Relaxed structures from a DFT study of these cases:
- tricarbonyl(trimethylenemethane)ruthenium adsorbed on α-cristobalite SiO2(101) with 4.9 Si-H per nm²
- the reaction Ru(tmm)(CO)3 → Ru(tmm)(CO)2* + CO (Ru(tmm)(CO)3 = tricarbonyl(trimethylenemethane)ruthenium) on α-cristobalite SiO2(101) with 4.9 Si-H per nm²
- the reaction Si-H* + Ru(tmm)(CO)3 → Si-Ru(CO)3(tmm·H)* (Ru(tmm)(CO)3 = tricarbonyl(trimethylenemethane)ruthenium) on α-cristobalite SiO2(101) with 4.9 Si-H per nm²

They can include metastable forms and reference structures, such as a clean host or a free molecule. Learned potentials proposed many of the starting structures, and made any amorphous part.

A slab (C7H22O59RuSi32), relaxed in r2SCAN+rVV10 with the first 40 atoms held:
121
Lattice="12.8567 0 0 -2.0524 12.6918 0 0 0 27.5" pbc="T T F"
H 7.08 2.814 6
H 3.353 5.987 6
H -0.375 9.16 6
H 8.755 12.333 6
H 1.73 0.184 6.474
H 10.859 3.357 6.474
H 7.132 6.53 6.474
H 3.405 9.703 6.474
O 5.86 1.102 7.332
O 2.133 4.275 7.332
O 11.262 7.448 7.332
O 7.535 10.621 7.332
Si 6.589 2.542 7.355
Si 2.862 5.715 7.355
Si -0.866 8.888 7.355
Si 8.264 12.061 7.355
Si 2.254 0.294 7.843
O 9.266 0.518 7.774
Si 11.383 3.467 7.843
O 5.539 3.691 7.774
Si 7.656 6.64 7.843
O 1.812 6.864 7.774
Si 3.929 9.813 7.843
O 10.942 10.037 7.774
O 0 2.816 7.898
O 9.129 5.989 7.898
O 5.402 9.162 7.898
O 1.675 12.335 7.898
Si 5.232 0.017 8.345
O 2.383 1.84 8.29
Si 1.505 3.19 8.345
O 11.512 5.013 8.29
Si 10.634 6.363 8.345
O 7.785 8.186 8.29
Si 6.907 9.536 8.345
O 4.058 11.358 8.29
O 7.806 2.577 8.414
O 4.078 5.75 8.414
O 0.351 8.923 8.414
O 9.48 12.096 8.414
Si 9.104 1.719 8.845
Si 5.376 4.892 8.845
Si 1.65 8.066 8.844
Si 10.778 11.238 8.845
O 10.408 2.673 8.866
O 6.68 5.846 8.865
O 2.954 9.02 8.865
O -0.774 12.192 8.865
O 5.262 0.64 9.838
O 1.537 3.815 9.836
O 10.667 6.988 9.836
O 6.943 10.16 9.837
O 8.902 1.123 10.329
O 5.17 4.293 10.327
O 1.449 7.479 10.332
O 10.568 10.645 10.328
Si 4.703 0.35 11.323
O 0.24 2.087 11.313
Si 0.98 3.524 11.321
O 9.363 5.266 11.313
Si 10.108 6.7 11.321
O 5.643 8.433 11.31
Si 6.384 9.87 11.321
O 1.914 11.603 11.313
O -0.073 4.671 11.745
O 9.064 7.855 11.744
O 5.335 11.023 11.742
Si 9.513 1.268 11.817
O 3.654 1.5 11.751
Si 5.784 4.431 11.815
Si 2.057 7.617 11.822
Si -1.676 10.786 11.817
O 10.981 0.6 11.893
O 7.255 3.768 11.882
O 3.528 6.958 11.894
O -0.208 10.118 11.876
O 5.929 5.982 12.25
Si 12.489 0.989 12.338
O 9.66 2.819 12.253
Si 8.759 4.162 12.334
Si 5.04 7.331 12.333
O 2.19 9.163 12.281
Si 1.293 10.511 12.336
O -1.523 12.336 12.254
O 5.908 0.377 12.401
O 2.186 3.556 12.396
O 11.313 6.724 12.398
O 7.582 9.897 12.406
O 8.525 0.496 12.832
Si 3.496 2.705 12.831
O 4.807 3.651 12.83
Si -0.232 5.874 12.824
O 1.074 6.826 12.824
Si 8.9 9.052 12.83
O 10.193 10.021 12.834
Si 5.173 12.224 12.823
H 12.524 1.514 13.712
H 8.789 4.684 13.709
H 5.094 7.854 13.706
H 1.312 11.054 13.703
H 3.311 2.174 14.185
H -0.406 5.348 14.183
H 8.721 8.517 14.184
H 4.996 11.692 14.179
O 3.189 5.63 14.901
O -0.374 8.677 14.9
H 4.298 9.174 15.388
H 2.888 10.352 15.402
C 2.731 6.479 15.519
C 0.531 8.354 15.524
C 3.406 9.533 15.885
Ru 2.043 7.899 16.601
C 3.305 9.397 17.305
H 4.788 7.815 17.386
H 1.49 10.579 17.415
C 1.109 6.786 17.842
C 3.885 8.204 17.84
C 2.036 9.755 17.857
O 0.571 6.146 18.623
H 3.745 7.983 18.891
H 1.853 9.571 18.908

A slab (C7H22O59RuSi32), relaxed in r2SCAN+rVV10 with the first 40 atoms held:
121
Lattice="12.8567 0 0 -2.0524 12.6918 0 0 0 27.5" pbc="T T F"
H 7.08 2.814 6
H 3.353 5.987 6
H -0.375 9.16 6
H 8.755 12.333 6
H 1.73 0.184 6.474
H 10.859 3.357 6.474
H 7.132 6.53 6.474
H 3.405 9.703 6.474
O 5.86 1.102 7.332
O 2.133 4.275 7.332
O 11.262 7.448 7.332
O 7.535 10.621 7.332
Si 6.589 2.542 7.355
Si 2.862 5.715 7.355
Si -0.866 8.888 7.355
Si 8.264 12.061 7.355
Si 2.254 0.294 7.843
O 9.266 0.518 7.774
Si 11.383 3.467 7.843
O 5.539 3.691 7.774
Si 7.656 6.64 7.843
O 1.812 6.864 7.774
Si 3.929 9.813 7.843
O 10.942 10.037 7.774
O 0 2.816 7.898
O 9.129 5.989 7.898
O 5.402 9.162 7.898
O 1.675 12.335 7.898
Si 5.232 0.017 8.345
O 2.383 1.84 8.29
Si 1.505 3.19 8.345
O 11.512 5.013 8.29
Si 10.634 6.363 8.345
O 7.785 8.186 8.29
Si 6.907 9.536 8.345
O 4.058 11.358 8.29
O 7.806 2.577 8.414
O 4.078 5.75 8.414
O 0.351 8.923 8.414
O 9.48 12.096 8.414
Si 9.104 1.72 8.844
Si 5.376 4.892 8.845
Si 1.649 8.065 8.845
Si 10.778 11.238 8.845
O 10.409 2.673 8.865
O 6.681 5.846 8.865
O 2.953 9.019 8.865
O -0.774 12.192 8.865
O 5.265 0.641 9.836
O 1.541 3.813 9.837
O 10.663 6.985 9.838
O 6.938 10.161 9.836
O 8.902 1.133 10.332
O 5.167 4.299 10.329
O 1.447 7.469 10.329
O 10.573 10.64 10.327
Si 4.704 0.355 11.321
O 0.238 2.088 11.31
Si 0.98 3.525 11.321
O 9.365 5.257 11.314
Si 10.103 6.697 11.323
O 5.638 8.434 11.311
Si 6.38 9.87 11.321
O 1.905 11.613 11.312
O 3.662 1.512 11.742
O -0.068 4.679 11.74
O 9.054 7.847 11.749
O 5.327 11.018 11.743
Si 9.51 1.271 11.822
Si 5.778 4.442 11.818
Si 2.057 7.615 11.818
Si -1.672 10.779 11.816
O 10.98 0.612 11.894
O 7.245 3.773 11.881
O 3.524 6.947 11.896
O -0.202 10.116 11.886
Si 12.492 0.987 12.334
O 9.644 2.817 12.28
Si 8.747 4.165 12.338
O 5.93 5.991 12.254
Si 5.033 7.337 12.338
O 2.203 9.166 12.252
Si 1.303 10.51 12.335
O -1.527 12.33 12.252
O 5.907 0.377 12.4
O 2.176 3.551 12.407
O 11.308 6.723 12.402
O 7.584 9.901 12.397
O 8.526 0.481 12.824
Si 3.496 2.707 12.83
O 4.788 3.678 12.834
Si -0.231 5.879 12.823
O 1.067 6.844 12.832
Si 8.896 9.051 12.831
O 10.206 9.998 12.829
Si 5.168 12.219 12.824
H 12.544 1.512 13.706
H 8.77 4.707 13.706
H 5.07 7.862 13.711
H 1.336 11.032 13.71
H 3.317 2.17 14.182
H -0.407 5.344 14.177
H 8.712 8.52 14.185
H 4.996 11.693 14.183
O 7.085 2.323 14.897
O 8.61 11.979 14.877
H 11.75 2.839 15.448
C 10.194 0.126 15.501
C 7.986 1.993 15.523
H 10.334 4.008 15.478
C 10.851 3.18 15.946
Ru 9.488 1.521 16.604
H 12.225 1.429 17.416
C 10.736 3.005 17.36
H 8.914 4.176 17.484
C 8.542 0.367 17.799
C 11.316 1.802 17.871
C 9.46 3.343 17.909
O 5.941 12.389 18.547
H 11.167 1.553 18.914
H 9.268 3.129 18.953

A slab (C7H22O59RuSi32), relaxed in r2SCAN+rVV10 with the first 40 atoms held:
121
Lattice="12.8567 0 0 -2.0524 12.6918 0 0 0 27.5" pbc="T T F"
H 7.08 2.814 6
H 3.353 5.987 6
H -0.375 9.16 6
H 8.755 12.333 6
H 1.73 0.184 6.474
H 10.859 3.357 6.474
H 7.132 6.53 6.474
H 3.405 9.703 6.474
O 5.86 1.102 7.332
O 2.133 4.275 7.332
O 11.262 7.448 7.332
O 7.535 10.621 7.332
Si 6.589 2.542 7.355
Si 2.862 5.715 7.355
Si -0.866 8.888 7.355
Si 8.264 12.061 7.355
Si 2.254 0.294 7.843
O 9.266 0.518 7.774
Si 11.383 3.467 7.843
O 5.539 3.691 7.774
Si 7.656 6.64 7.843
O 1.812 6.864 7.774
Si 3.929 9.813 7.843
O 10.942 10.037 7.774
O 0 2.816 7.898
O 9.129 5.989 7.898
O 5.402 9.162 7.898
O 1.675 12.335 7.898
Si 5.232 0.017 8.345
O 2.383 1.84 8.29
Si 1.505 3.19 8.345
O 11.512 5.013 8.29
Si 10.634 6.363 8.345
O 7.785 8.186 8.29
Si 6.907 9.536 8.345
O 4.058 11.358 8.29
O 7.806 2.577 8.414
O 4.078 5.75 8.414
O 0.351 8.923 8.414
O 9.48 12.096 8.414
Si 9.104 1.719 8.845
Si 5.376 4.893 8.844
Si 1.65 8.067 8.844
Si 10.778 11.238 8.846
O 10.408 2.673 8.866
O 6.681 5.846 8.866
O 2.954 9.019 8.865
O -0.774 12.192 8.865
O 5.258 0.636 9.839
O 1.537 3.813 9.837
O 10.663 6.987 9.836
O 6.945 10.168 9.833
O 8.898 1.124 10.329
O 5.17 4.302 10.33
O 1.446 7.476 10.329
O 10.577 10.643 10.331
Si 4.702 0.344 11.325
O 0.243 2.076 11.309
Si 0.976 3.516 11.319
O 9.369 5.259 11.318
Si 10.105 6.698 11.321
O 5.647 8.428 11.282
Si 6.381 9.87 11.314
O 1.912 11.597 11.322
O 3.655 1.498 11.749
O -0.085 4.657 11.741
O 9.057 7.847 11.746
O 5.328 11.016 11.739
Si 9.507 1.262 11.82
Si 5.78 4.439 11.819
Si 2.058 7.61 11.818
Si -1.674 10.781 11.824
O 10.977 0.6 11.89
O 7.25 3.776 11.89
O 3.53 6.952 11.887
O -0.206 10.116 11.9
Si 12.485 0.985 12.339
O 9.649 2.812 12.261
Si 8.758 4.16 12.34
O 5.923 5.988 12.268
Si 5.04 7.346 12.324
O 2.19 9.152 12.282
O -1.53 12.33 12.264
O 5.91 0.377 12.399
O 2.18 3.553 12.4
O 11.316 6.729 12.393
O 7.578 9.894 12.399
Si 1.299 10.505 12.355
O 8.523 0.482 12.831
Si 3.493 2.7 12.83
O 4.797 3.658 12.83
Si -0.237 5.867 12.813
O 1.084 6.798 12.814
Si 8.892 9.047 12.831
O 10.191 10.009 12.834
Si 5.168 12.213 12.827
H 12.518 1.52 13.709
H 8.79 4.685 13.714
H 5.088 7.898 13.684
H 1.338 11.044 13.721
H 3.31 2.174 14.186
H -0.417 5.342 14.172
H 8.709 8.513 14.183
H 4.987 11.678 14.18
H 2.64 5.493 14.394
H 4.399 5.719 14.879
C 3.365 5.623 15.187
O 0.495 8.543 15.233
C 1.351 8.018 15.783
H 0.958 4.965 16.136
O 4.979 9.132 16.261
C 4.123 8.394 16.442
C 3.096 5.079 16.481
Ru 2.735 7.113 16.747
C 1.726 5.116 16.885
H 5.079 5.55 17.222
C 4.036 5.446 17.494
H 1.472 4.824 17.896
H 3.837 5.163 18.52
C 2.218 7.744 18.475
O 1.918 8.067 19.531

A slab (C7H22O59RuSi32), relaxed in r2SCAN+rVV10 with the first 40 atoms held:
121
Lattice="12.8567 0 0 -2.0524 12.6918 0 0 0 27.5" pbc="T T F"
H 7.08 2.814 6
H 3.353 5.987 6
H -0.375 9.16 6
H 8.755 12.333 6
H 1.73 0.184 6.474
H 10.859 3.357 6.474
H 7.132 6.53 6.474
H 3.405 9.703 6.474
O 5.86 1.102 7.332
O 2.133 4.275 7.332
O 11.262 7.448 7.332
O 7.535 10.621 7.332
Si 6.589 2.542 7.355
Si 2.862 5.715 7.355
Si -0.866 8.888 7.355
Si 8.264 12.061 7.355
Si 2.254 0.294 7.843
O 9.266 0.518 7.774
Si 11.383 3.467 7.843
O 5.539 3.691 7.774
Si 7.656 6.64 7.843
O 1.812 6.864 7.774
Si 3.929 9.813 7.843
O 10.942 10.037 7.774
O 0 2.816 7.898
O 9.129 5.989 7.898
O 5.402 9.162 7.898
O 1.675 12.335 7.898
Si 5.232 0.017 8.345
O 2.383 1.84 8.29
Si 1.505 3.19 8.345
O 11.512 5.013 8.29
Si 10.634 6.363 8.345
O 7.785 8.186 8.29
Si 6.907 9.536 8.345
O 4.058 11.358 8.29
O 7.806 2.577 8.414
O 4.078 5.75 8.414
O 0.351 8.923 8.414
O 9.48 12.096 8.414
Si 9.104 1.719 8.845
Si 5.376 4.893 8.844
Si 1.65 8.067 8.844
Si 10.778 11.238 8.846
O 10.408 2.673 8.866
O 6.681 5.846 8.866
O 2.954 9.019 8.865
O -0.774 12.192 8.865
O 5.258 0.635 9.839
O 1.537 3.813 9.837
O 10.663 6.987 9.836
O 6.946 10.168 9.833
O 8.898 1.124 10.329
O 5.17 4.303 10.33
O 1.446 7.476 10.329
O 10.577 10.642 10.331
Si 4.702 0.341 11.325
O 0.243 2.073 11.307
Si 0.976 3.513 11.319
O 9.371 5.258 11.318
Si 10.106 6.697 11.321
O 5.648 8.426 11.28
Si 6.381 9.868 11.314
O 1.913 11.594 11.321
O 3.653 1.494 11.749
O -0.087 4.654 11.742
O 9.058 7.846 11.747
O 5.328 11.014 11.739
Si 9.506 1.261 11.82
Si 5.78 4.439 11.82
Si 2.058 7.608 11.818
Si -1.675 10.78 11.824
O 10.976 0.599 11.891
O 7.25 3.777 11.89
O 3.531 6.952 11.886
O -0.207 10.115 11.899
Si 12.485 0.984 12.338
O 9.649 2.811 12.262
Si 8.758 4.16 12.34
O 5.921 5.987 12.271
Si 5.04 7.346 12.324
O 2.187 9.15 12.284
O -1.531 12.329 12.265
O 5.909 0.374 12.4
O 2.179 3.55 12.4
O 11.318 6.729 12.391
O 7.577 9.891 12.4
Si 1.299 10.504 12.354
O 8.522 0.481 12.831
Si 3.493 2.697 12.83
O 4.797 3.655 12.829
Si -0.237 5.865 12.813
O 1.086 6.792 12.813
Si 8.892 9.045 12.831
O 10.191 10.008 12.834
Si 5.168 12.211 12.827
H 12.519 1.521 13.708
H 8.79 4.685 13.714
H 5.088 7.902 13.683
H 1.338 11.045 13.72
H 3.31 2.171 14.186
H -0.419 5.342 14.172
H 8.709 8.512 14.185
H 4.987 11.675 14.179
H 2.705 5.496 14.358
H 4.445 5.746 14.902
C 3.404 5.623 15.176
O 0.49 8.529 15.221
C 1.332 7.983 15.771
H 0.985 4.895 16.033
O 4.913 9.132 16.338
C 3.107 5.044 16.448
C 4.07 8.374 16.497
Ru 2.699 7.064 16.748
C 1.724 5.044 16.809
H 5.058 5.534 17.261
C 4.009 5.404 17.497
H 1.445 4.722 17.805
H 3.783 5.093 18.509
C 2.121 7.657 18.47
O 1.785 7.966 19.519

A slab (C7H22O59RuSi32), relaxed in r2SCAN+rVV10 with the first 40 atoms held:
121
Lattice="12.8567 0 0 -2.0524 12.6918 0 0 0 27.5" pbc="T T F"
H 7.08 2.814 6
H 3.353 5.987 6
H -0.375 9.16 6
H 8.755 12.333 6
H 1.73 0.184 6.474
H 10.859 3.357 6.474
H 7.132 6.53 6.474
H 3.405 9.703 6.474
O 5.86 1.102 7.332
O 2.133 4.275 7.332
O 11.262 7.448 7.332
O 7.535 10.621 7.332
Si 6.589 2.542 7.355
Si 2.862 5.715 7.355
Si -0.866 8.888 7.355
Si 8.264 12.061 7.355
Si 2.254 0.294 7.843
O 9.266 0.518 7.774
Si 11.383 3.467 7.843
O 5.539 3.691 7.774
Si 7.656 6.64 7.843
O 1.812 6.864 7.774
Si 3.929 9.813 7.843
O 10.942 10.037 7.774
O 0 2.816 7.898
O 9.129 5.989 7.898
O 5.402 9.162 7.898
O 1.675 12.335 7.898
Si 5.232 0.017 8.345
O 2.383 1.84 8.29
Si 1.505 3.19 8.345
O 11.512 5.013 8.29
Si 10.634 6.363 8.345
O 7.785 8.186 8.29
Si 6.907 9.536 8.345
O 4.058 11.358 8.29
O 7.806 2.577 8.414
O 4.078 5.75 8.414
O 0.351 8.923 8.414
O 9.48 12.096 8.414
Si 9.104 1.719 8.845
Si 5.376 4.893 8.845
Si 1.65 8.067 8.843
Si 10.778 11.238 8.846
O 10.408 2.673 8.866
O 6.681 5.846 8.865
O 2.954 9.019 8.865
O -0.774 12.192 8.865
O 5.257 0.635 9.839
O 1.537 3.814 9.837
O 10.662 6.987 9.836
O 6.944 10.167 9.833
O 8.898 1.124 10.329
O 5.171 4.303 10.331
O 1.446 7.476 10.328
O 10.577 10.643 10.331
Si 4.701 0.346 11.326
O 0.241 2.075 11.305
Si 0.973 3.515 11.318
O 9.363 5.263 11.318
Si 10.102 6.7 11.32
O 5.644 8.432 11.286
Si 6.38 9.873 11.315
O 1.911 11.599 11.327
O 3.654 1.502 11.748
O -0.091 4.656 11.738
O 9.056 7.851 11.744
O 5.328 11.022 11.738
Si 9.505 1.264 11.82
Si 5.778 4.442 11.821
Si 2.057 7.608 11.817
Si -1.675 10.782 11.825
O 10.975 0.601 11.893
O 7.246 3.777 11.895
O 3.529 6.952 11.888
O -0.207 10.117 11.901
Si 12.484 0.987 12.338
O 9.649 2.815 12.258
Si 8.755 4.162 12.341
O 5.923 5.991 12.268
Si 5.038 7.348 12.326
O 2.186 9.151 12.283
O -1.531 12.332 12.264
O 5.908 0.38 12.4
O 2.174 3.553 12.401
O 11.313 6.729 12.392
O 7.577 9.897 12.399
Si 1.298 10.505 12.357
O 8.52 0.488 12.833
Si 3.49 2.703 12.83
O 4.791 3.665 12.831
Si -0.24 5.865 12.81
O 1.082 6.793 12.81
Si 8.891 9.049 12.83
O 10.19 10.011 12.835
Si 5.167 12.217 12.828
H 12.519 1.523 13.707
H 8.791 4.686 13.715
H 5.084 7.898 13.688
H 1.338 11.041 13.725
H 3.308 2.175 14.186
H -0.42 5.34 14.169
H 8.707 8.514 14.182
H 4.986 11.681 14.179
H 2.627 5.504 14.396
H 4.368 5.782 14.918
C 3.331 5.659 15.204
O 0.392 8.524 15.174
C 1.245 8.013 15.742
H 0.924 4.943 16.105
O 4.828 9.214 16.271
C 3.989 8.456 16.447
C 3.049 5.118 16.496
Ru 2.628 7.143 16.739
C 1.669 5.12 16.869
H 5.002 5.647 17.277
C 3.956 5.517 17.526
H 1.4 4.829 17.877
C 2.056 7.773 18.45
H 3.742 5.236 18.55
O 1.722 8.099 19.494

A slab (C7H22O59RuSi32), relaxed in r2SCAN+rVV10 with the first 40 atoms held:
121
Lattice="12.8567 0 0 -2.0524 12.6918 0 0 0 27.5" pbc="T T F"
H 7.08 2.814 6
H 3.353 5.987 6
H -0.375 9.16 6
H 8.755 12.333 6
H 1.73 0.184 6.474
H 10.859 3.357 6.474
H 7.132 6.53 6.474
H 3.405 9.703 6.474
O 5.86 1.102 7.332
O 2.133 4.275 7.332
O 11.262 7.448 7.332
O 7.535 10.621 7.332
Si 6.589 2.542 7.355
Si 2.862 5.715 7.355
Si -0.866 8.888 7.355
Si 8.264 12.061 7.355
Si 2.254 0.294 7.843
O 9.266 0.518 7.774
Si 11.383 3.467 7.843
O 5.539 3.691 7.774
Si 7.656 6.64 7.843
O 1.812 6.864 7.774
Si 3.929 9.813 7.843
O 10.942 10.037 7.774
O 0 2.816 7.898
O 9.129 5.989 7.898
O 5.402 9.162 7.898
O 1.675 12.335 7.898
Si 5.232 0.017 8.345
O 2.383 1.84 8.29
Si 1.505 3.19 8.345
O 11.512 5.013 8.29
Si 10.634 6.363 8.345
O 7.785 8.186 8.29
Si 6.907 9.536 8.345
O 4.058 11.358 8.29
O 7.806 2.577 8.414
O 4.078 5.75 8.414
O 0.351 8.923 8.414
O 9.48 12.096 8.414
Si 9.104 1.721 8.844
Si 5.376 4.892 8.847
Si 1.649 8.065 8.845
Si 10.779 11.239 8.844
O 10.409 2.673 8.866
O 6.68 5.846 8.865
O 2.953 9.019 8.865
O -0.774 12.192 8.866
O 5.262 0.641 9.836
O 1.542 3.821 9.833
O 10.66 6.982 9.839
O 6.94 10.159 9.837
O 8.901 1.13 10.33
O 5.176 4.297 10.331
O 1.444 7.47 10.329
O 10.573 10.649 10.331
Si 4.705 0.352 11.321
O 0.25 2.081 11.29
Si 0.982 3.524 11.315
O 9.372 5.248 11.322
Si 10.106 6.688 11.325
O 5.647 8.419 11.307
Si 6.379 9.86 11.319
O 1.917 11.605 11.318
O 3.656 1.501 11.747
O -0.072 4.669 11.742
O 5.317 11 11.742
Si 9.514 1.262 11.818
Si 5.783 4.434 11.824
Si 2.053 7.607 11.82
O 9.056 7.84 11.75
Si -1.674 10.785 11.82
O 10.987 0.606 11.886
O 7.251 3.77 11.897
O 3.524 6.945 11.889
O -0.204 10.123 11.889
Si 12.495 0.999 12.329
O 9.645 2.804 12.284
O 5.925 5.983 12.265
Si 5.032 7.33 12.338
O 2.196 9.157 12.261
Si 1.304 10.506 12.34
O -1.532 12.332 12.274
O 5.917 0.384 12.391
O 2.183 3.553 12.395
Si 8.756 4.158 12.355
O 11.314 6.723 12.399
O 7.583 9.897 12.4
O 8.541 0.447 12.813
Si 3.493 2.702 12.83
O 4.795 3.66 12.835
Si -0.233 5.868 12.828
O 1.07 6.828 12.832
Si 8.896 9.043 12.83
O 10.2 10 12.829
Si 5.166 12.211 12.812
H 12.536 1.55 13.69
H 8.794 4.697 13.721
H 5.065 7.866 13.708
H 1.336 11.03 13.714
H 3.306 2.169 14.183
H -0.414 5.334 14.181
H 8.713 8.517 14.187
H 4.982 11.687 14.171
H 8.085 11.83 14.362
H 9.823 12.071 14.911
O 7.953 2.177 15.235
C 8.782 11.944 15.182
C 8.776 1.611 15.795
H 6.361 11.201 16.026
O 12.334 2.752 16.412
C 8.484 11.347 16.446
C 11.495 1.987 16.551
Ru 10.126 0.671 16.773
C 7.1 11.34 16.805
H 10.432 11.826 17.268
C 9.383 11.692 17.501
H 6.82 11.006 17.796
C 9.539 1.242 18.5
H 9.156 11.368 18.509
O 9.196 1.54 19.55

A slab (C6H22O58RuSi32), relaxed in r2SCAN+rVV10 with the first 40 atoms held:
119
Lattice="12.8567 0 0 -2.0524 12.6918 0 0 0 27.5" pbc="T T F"
H 7.08 2.814 6
H 3.353 5.987 6
H -0.375 9.16 6
H 8.755 12.333 6
H 1.73 0.184 6.474
H 10.859 3.357 6.474
H 7.132 6.53 6.474
H 3.405 9.703 6.474
O 5.86 1.102 7.332
O 2.133 4.275 7.332
O 11.262 7.448 7.332
O 7.535 10.621 7.332
Si 6.589 2.542 7.355
Si 2.862 5.715 7.355
Si -0.866 8.888 7.355
Si 8.264 12.061 7.355
Si 2.254 0.295 7.843
O 9.267 0.518 7.773
Si 11.383 3.467 7.843
O 5.539 3.691 7.773
Si 7.656 6.64 7.843
O 1.812 6.864 7.773
Si 3.929 9.813 7.843
O 10.941 10.037 7.773
O 0 2.816 7.898
O 9.129 5.989 7.898
O 5.402 9.162 7.898
O 1.675 12.335 7.898
Si 5.232 0.017 8.345
O 2.383 1.84 8.29
Si 1.505 3.19 8.345
O 11.512 5.013 8.29
Si 10.634 6.363 8.345
O 7.785 8.186 8.29
Si 6.907 9.536 8.345
O 4.058 11.358 8.29
O 7.806 2.577 8.414
O 4.078 5.75 8.414
O 0.351 8.923 8.414
O 9.481 12.096 8.414
Si 9.104 1.72 8.845
Si 5.377 4.893 8.843
Si 10.777 11.238 8.844
O 10.408 2.675 8.864
O 6.682 5.846 8.865
Si 1.646 8.061 8.853
O 2.952 9.014 8.867
O -0.774 12.192 8.864
O 5.27 0.651 9.831
O 1.56 3.812 9.834
O 10.65 7.008 9.823
O 6.947 10.179 9.828
O 8.905 1.132 10.331
O 5.176 4.309 10.332
O 1.442 7.462 10.349
O 10.563 10.649 10.329
Si 4.702 0.376 11.315
Si 0.997 3.57 11.322
Si 10.129 6.767 11.327
O 5.649 8.462 11.29
Si 6.381 9.904 11.313
O 1.884 11.645 11.301
O 0.213 2.16 11.358
O 9.426 5.315 11.4
O 3.662 1.544 11.722
O -0.012 4.777 11.686
O 5.332 11.058 11.726
Si 9.509 1.288 11.822
Si 5.8 4.467 11.814
Si 2.079 7.647 11.826
O 9.077 7.91 11.75
Si -1.682 10.82 11.815
O 10.979 0.624 11.902
O 7.278 3.823 11.873
O 3.544 6.99 11.899
O -0.221 10.138 11.883
O 9.665 2.84 12.249
O 2.186 9.204 12.216
O -1.514 12.379 12.216
O 5.933 6.016 12.255
O 11.392 6.868 12.336
Si 5.059 7.376 12.338
Si 1.282 10.546 12.327
O 5.898 0.398 12.399
Si 12.484 1.02 12.351
O 2.201 3.599 12.404
Si 8.778 4.189 12.367
O 7.576 9.939 12.4
O 8.513 0.525 12.832
Si 3.512 2.73 12.818
O 4.822 3.681 12.83
Si -0.234 5.93 12.799
Si 8.894 9.105 12.841
O 10.184 10.081 12.848
Si 5.165 12.244 12.827
O 1.129 6.854 12.91
H 12.525 1.506 13.739
H 5.127 7.925 13.696
H 1.31 11.068 13.698
H 8.782 4.665 13.758
H -0.535 5.344 14.1
H 3.326 2.195 14.17
H 8.711 8.564 14.19
H 4.995 11.707 14.177
H 3.735 5.235 14.507
H 1.495 4.297 15.068
Ru 1.744 7.152 15.246
C 2.641 8.797 15.15
C 3.618 5.914 15.344
O 3.269 9.758 15.252
H 4.503 6.463 15.638
C 0.047 7.861 15.683
C 1.438 5.001 15.891
O -0.961 8.284 16.042
C 2.63 5.634 16.332
H 0.624 4.858 16.591
C 2.4 6.736 17.238
H 3.25 7.325 17.562
H 1.595 6.652 17.959
